Relaxed structures from a DFT study of a free-standing 1.78 nm thick (101) film of WSi2 (I4/mmm); 18 atomic layers, both faces Si-terminated and cut 0.99 Å above the next W layer

They can include metastable forms, forms that only their symmetry keeps from distorting, and reference structures, such as a clean host or a free molecule. Many lattices were held, and may come from another functional.

A film (12 Si and 6 W atoms), relaxed in PBEsol:
18
Lattice="3.2138 0 0 1.6069 4.2191 0 0 0 31.8" pbc="T T F"
Si 3.214 3.579 7.614
W 1.607 1.807 8.579
Si 3.214 0.034 9.443
Si 3.214 2.448 10.454
W 1.607 0.642 11.485
Si 1.607 3.057 12.44
Si 3.214 1.242 13.426
W 3.214 3.659 14.425
Si 1.607 1.858 15.409
Si 3.214 0.043 16.391
W 3.214 2.461 17.375
Si 1.607 0.659 18.374
Si 1.607 3.063 19.36
W 3.214 1.259 20.315
Si 3.214 3.672 21.346
Si 1.607 1.867 22.357
W 3.214 0.094 23.221
Si 3.214 2.541 24.186

A film (12 Si and 6 W atoms), relaxed in r2SCAN:
18
Lattice="3.2138 0 0 1.6069 4.2191 0 0 0 31.8" pbc="T T F"
Si 3.214 3.59 7.591
W 1.607 1.824 8.551
Si 3.214 0.047 9.419
Si 3.214 2.457 10.431
W 1.607 0.651 11.466
Si 1.607 3.065 12.429
Si 3.214 1.245 13.415
W 3.214 3.662 14.419
Si 1.607 1.861 15.408
Si 3.214 0.04 16.392
W 3.214 2.459 17.381
Si 1.607 0.656 18.385
Si 1.607 3.055 19.371
W 3.214 1.25 20.334
Si 3.214 3.663 21.369
Si 1.607 1.854 22.381
W 3.214 0.077 23.249
Si 3.214 2.53 24.209
